Relaxed structures from a DFT study of interstitial F in amorphous In-Ga oxide (In:Ga = 2:1)

They can include metastable forms and reference structures, such as a clean host or a free molecule. Learned potentials proposed many of the starting structures, and made any amorphous part.

A periodic cell (FGa24In48O108, charge -1), relaxed in r2SCAN:
181
Lattice="13.109 0 0 0 13.109 0 0 0 13.109" pbc="T T T"
O 5.665 6.686 0.035
In 10.474 1.114 0.139
In 3.694 10.181 0.149
O 6.357 0.871 0.157
O 1.6 9.814 0.183
In 0.32 11.407 0.412
O 8.941 12.655 0.523
In 4.327 0.802 0.596
O 8.769 2.177 0.716
O 4.216 2.917 0.785
O 7.028 4.205 0.802
O 0.777 5.106 0.76
Ga 10.539 9.252 0.848
O 3.455 12.093 0.919
O 0.947 2.053 1.047
O 11.341 7.564 0.998
O 10.809 4.672 1.099
In 7.069 9.71 1.142
In 0.446 7.162 1.541
In 12.679 3.717 1.619
O 4.862 9.407 1.642
O 11.893 10.332 1.64
In 2.685 4.61 1.669
In 8.956 3.954 1.762
In 7.492 0.469 1.901
Ga 5.625 3.646 1.871
O 8.729 6.077 1.932
In 4.782 7.265 1.872
O 9.181 10.072 1.853
O 2.619 6.839 1.987
O 6.461 11.643 2.015
In 10.305 11.941 2.116
O 11.27 0.698 2.232
O 0.922 12.246 2.251
Ga 10.609 6.427 2.354
O 4.579 5.054 2.466
O 6.737 7.927 2.466
Ga 2.733 12.345 2.602
In 0.223 1.084 2.723
O 3.675 0.819 2.817
O 12.361 5.924 2.912
O 6.231 2.231 2.98
O 0.803 8.618 2.98
O 1.625 3.616 3.147
O 8.866 0.017 3.44
O 12.056 2.941 3.429
Ga 7.651 6.673 3.405
O 10.056 7.987 3.411
O 9.038 2.997 3.506
In 5.492 10.761 3.644
O 6.675 5.074 3.738
In 12.617 10.04 3.654
O 3.368 11.058 3.745
Ga 9.354 9.707 3.791
In 2.34 7.582 3.931
F 10.043 5.45 4.05
O 10.743 10.99 4.04
In 10.419 1.655 4.121
O 7.671 10.452 4.235
O 4.37 7.172 4.259
In 4.877 1.255 4.488
Ga 4.894 5.373 4.487
O 1.057 1.068 4.575
In 7.434 3.354 4.633
Ga 2.11 2.76 4.727
In 12.341 4.71 4.66
O 0.668 11.347 4.871
O 3.729 4.038 5.023
O 5.828 12.56 4.954
O 7.824 7.208 5.143
O 1.292 6.34 5.228
Ga 2.361 10.725 5.275
In 8.008 12.412 5.282
In 10.27 7.409 5.44
O 12.096 8.887 5.433
O 11.516 0.663 5.576
O 2.432 8.901 5.594
O 5.274 9.706 5.563
O 9.44 9.323 5.728
Ga 0.105 12.921 5.786
O 8.797 1.362 5.859
O 3.322 1.727 5.888
O 6.068 2.421 5.89
O 0.852 3.691 5.872
O 11.095 3.362 5.991
In 7.371 9.283 6.037
O 11.64 6.035 6.147
O 8.061 4.436 6.349
O 5.444 5.8 6.291
In 4.524 7.872 6.445
In 0.564 8.017 6.465
In 11.062 10.467 6.517
Ga 1.557 5.208 6.691
O 3.024 11.704 6.66
Ga 7.264 6.163 6.775
O 9.58 11.926 6.88
Ga 10.147 0.562 7.011
In 4.345 3.399 7.022
O 7.157 11.256 6.983
In 5.119 11.582 6.97
In 12.577 2.507 7.137
In 10.061 4.764 7.105
O 12.418 11.872 7.198
O 0.811 0.876 7.265
O 9.22 6.818 7.265
O 6.557 7.962 7.427
In 7.597 2.464 7.465
In 2.866 0.516 7.692
O 3.051 4.949 7.719
O 0.797 6.47 7.829
O 0.793 9.607 7.772
O 4.946 0.365 8.035
O 3.369 7.825 8.196
O 10.851 9.206 8.215
O 11.238 1.29 8.336
O 8.535 0.72 8.389
O 5.893 3.231 8.518
O 9.049 3.49 8.649
O 0.27 3.815 8.602
O 4.598 10.311 8.573
Ga 10.249 7.535 8.735
In 2.595 9.993 8.719
O 3.078 2.36 8.778
O 7.107 5.843 8.804
In 8.132 11.76 8.781
O 10.728 5.606 8.976
In 13.003 12.893 8.953
Ga 2.984 6.253 9.058
Ga 7.075 7.812 9.222
O 2.103 12.252 9.3
In 12.809 5.704 9.423
In 12.597 9.532 9.399
O 7.541 9.77 9.452
Ga 1.495 2.824 9.555
Ga 5.989 4.639 9.823
In 5.485 1.169 9.921
In 9.645 1.842 9.865
O 8.844 7.572 9.996
O 11.892 7.636 9.98
O 0.449 1.409 10.121
In 8.96 5.193 10.116
O 12.143 11.413 10.141
O 6.43 12.314 10.12
O 4.436 5.663 10.242
O 1.644 6.072 10.327
O 1.364 9.422 10.356
In 5.603 10.326 10.412
O 5.856 8.121 10.588
O 9.17 11.5 10.768
O 7.674 1.395 10.87
O 5.507 3.071 11.03
Ga 2.718 12.511 11.062
O 10.696 0.7 11.184
O 9.59 3.437 11.331
O 7.228 4.974 11.294
In 8.637 9.422 11.283
Ga 10.882 11.962 11.325
O 1.675 3.386 11.369
O 3.826 11.034 11.357
O 3.83 0.904 11.484
O 12.388 5.188 11.509
Ga 4.733 6.996 11.596
In 3.717 3.474 11.867
Ga 1.701 8.575 11.89
Ga 1.264 5.376 12.041
In 11.45 7.256 11.971
In 7.542 12.594 11.962
O 9.771 5.946 12.057
O 3.487 8.232 12.143
O 10.687 9.363 12.1
In 0.485 1.623 12.181
In 7.406 2.906 12.239
O 1.263 12.752 12.178
Ga 10.916 4.298 12.304
O 6.862 10.564 12.269
O 0.526 7.319 12.519
O 3.088 5.254 12.715
O 11.851 2.694 12.871
In 7.741 6.344 13.021
O 11.573 12.254 13.025
O 8.286 8.352 13.058

A periodic cell (FGa24In48O108, charge -1), relaxed in HSE06:
181
Lattice="13.109 0 0 0 13.109 0 0 0 13.109" pbc="T T T"
O 5.647 6.643 0.022
In 10.484 1.095 0.143
In 3.694 10.172 0.109
O 6.386 0.824 0.176
O 1.605 9.839 0.171
In 0.344 11.438 0.409
O 8.967 12.646 0.544
In 4.359 0.792 0.559
O 8.793 2.185 0.686
O 4.235 2.888 0.755
O 7.032 4.181 0.804
O 0.752 5.09 0.784
Ga 10.59 9.272 0.874
O 3.512 12.083 0.882
O 0.896 2.044 1.045
O 11.338 7.562 1.024
O 10.793 4.648 1.087
In 7.05 9.687 1.129
O 4.87 9.363 1.55
In 12.65 3.689 1.599
In 0.424 7.119 1.58
In 2.666 4.625 1.693
O 11.909 10.377 1.654
In 8.952 3.938 1.769
In 7.497 0.426 1.906
Ga 5.612 3.628 1.859
O 8.714 6.065 1.93
In 4.777 7.251 1.855
O 9.196 10.043 1.858
O 2.607 6.833 2.007
O 6.486 11.594 2.045
In 10.293 11.93 2.148
O 11.281 0.665 2.233
O 0.982 12.275 2.22
Ga 10.588 6.42 2.368
O 4.572 5.036 2.459
O 6.721 7.915 2.466
Ga 2.79 12.332 2.56
In 0.234 1.072 2.723
O 3.729 0.791 2.799
O 12.331 5.901 2.93
O 6.224 2.239 2.985
O 0.781 8.607 2.978
O 1.645 3.581 3.139
O 8.859 0.001 3.443
O 12.024 2.93 3.409
Ga 7.639 6.676 3.413
O 10.054 7.968 3.443
O 9.005 2.957 3.499
In 12.623 10.034 3.678
In 5.527 10.787 3.692
O 3.404 11.044 3.711
O 6.655 5.092 3.759
Ga 9.357 9.693 3.802
In 2.353 7.632 3.928
F 10.006 5.403 4.015
O 10.747 10.965 4.042
In 10.403 1.631 4.102
O 4.364 7.192 4.241
O 7.696 10.463 4.272
In 4.884 1.259 4.482
Ga 4.88 5.401 4.498
O 1.022 1.1 4.581
In 7.417 3.375 4.625
Ga 2.093 2.784 4.744
In 12.264 4.661 4.655
O 0.686 11.371 4.843
O 5.85 12.581 4.961
O 3.707 4.091 5.064
O 7.834 7.224 5.145
O 1.341 6.423 5.257
Ga 2.388 10.774 5.251
In 8.012 12.421 5.305
O 11.48 0.629 5.546
In 10.273 7.42 5.463
O 12.12 8.901 5.465
O 2.45 8.958 5.583
O 5.298 9.713 5.579
O 9.452 9.325 5.748
Ga 0.088 12.937 5.768
O 8.784 1.336 5.864
O 3.325 1.752 5.861
O 6.063 2.438 5.882
O 0.825 3.734 5.868
O 11.083 3.333 6.025
O 11.583 5.992 6.111
In 7.387 9.297 6.059
O 8.051 4.444 6.342
O 5.444 5.868 6.288
In 4.539 7.892 6.452
In 0.618 8.071 6.484
In 11.061 10.466 6.543
O 3.079 11.795 6.581
Ga 1.548 5.252 6.676
Ga 7.268 6.183 6.773
O 9.585 11.923 6.926
Ga 10.148 0.567 7.002
In 4.317 3.407 7.029
O 7.156 11.273 6.997
In 5.127 11.603 6.999
In 10.043 4.759 7.107
In 12.579 2.525 7.168
O 12.43 11.871 7.174
O 0.799 0.887 7.254
O 9.219 6.818 7.275
O 6.574 7.985 7.438
In 7.578 2.476 7.456
In 2.867 0.53 7.673
O 3.023 4.964 7.726
O 0.731 6.479 7.813
O 0.828 9.624 7.816
O 4.936 0.374 8.067
O 3.358 7.818 8.191
O 10.89 9.175 8.211
O 11.229 1.289 8.326
O 8.51 0.74 8.392
O 5.878 3.266 8.494
O 9.028 3.498 8.637
O 0.244 3.807 8.638
O 4.586 10.323 8.576
O 3.038 2.369 8.731
Ga 10.254 7.527 8.746
O 7.107 5.859 8.813
In 2.611 9.955 8.795
In 8.148 11.771 8.785
In 13.031 12.876 8.927
O 10.724 5.608 8.975
Ga 2.989 6.247 9.072
Ga 7.091 7.824 9.226
O 2.11 12.249 9.282
In 12.803 5.706 9.432
In 12.602 9.513 9.413
O 7.559 9.781 9.46
Ga 1.482 2.81 9.56
In 9.629 1.853 9.845
Ga 5.988 4.645 9.817
In 5.507 1.153 9.943
O 8.85 7.582 9.999
O 11.886 7.63 10.013
O 0.439 1.387 10.117
In 8.957 5.202 10.113
O 12.139 11.411 10.102
O 6.461 12.311 10.119
O 4.442 5.68 10.253
O 1.637 6.049 10.331
O 1.347 9.391 10.384
In 5.63 10.346 10.4
O 5.856 8.15 10.574
O 9.188 11.488 10.77
O 7.649 1.399 10.879
O 5.494 3.077 11.017
Ga 2.739 12.505 11.039
O 10.628 0.705 11.182
O 9.588 3.448 11.297
O 7.234 4.963 11.29
In 8.635 9.425 11.298
O 3.821 11 11.313
Ga 10.897 11.987 11.29
O 1.7 3.348 11.368
O 3.882 0.858 11.457
O 12.384 5.183 11.518
Ga 4.755 7.031 11.584
In 3.729 3.507 11.876
Ga 1.683 8.557 11.926
In 11.432 7.244 11.995
In 7.577 12.593 11.961
Ga 1.241 5.374 12.059
O 9.765 5.939 12.059
O 3.469 8.216 12.127
O 10.666 9.326 12.132
In 0.493 1.616 12.174
In 7.429 2.919 12.228
O 1.308 12.77 12.177
Ga 10.905 4.283 12.295
O 6.88 10.588 12.267
O 0.513 7.305 12.558
O 3.042 5.226 12.746
O 11.842 2.676 12.843
In 7.727 6.327 13.026
O 8.199 8.334 13.022
O 11.623 12.273 12.97
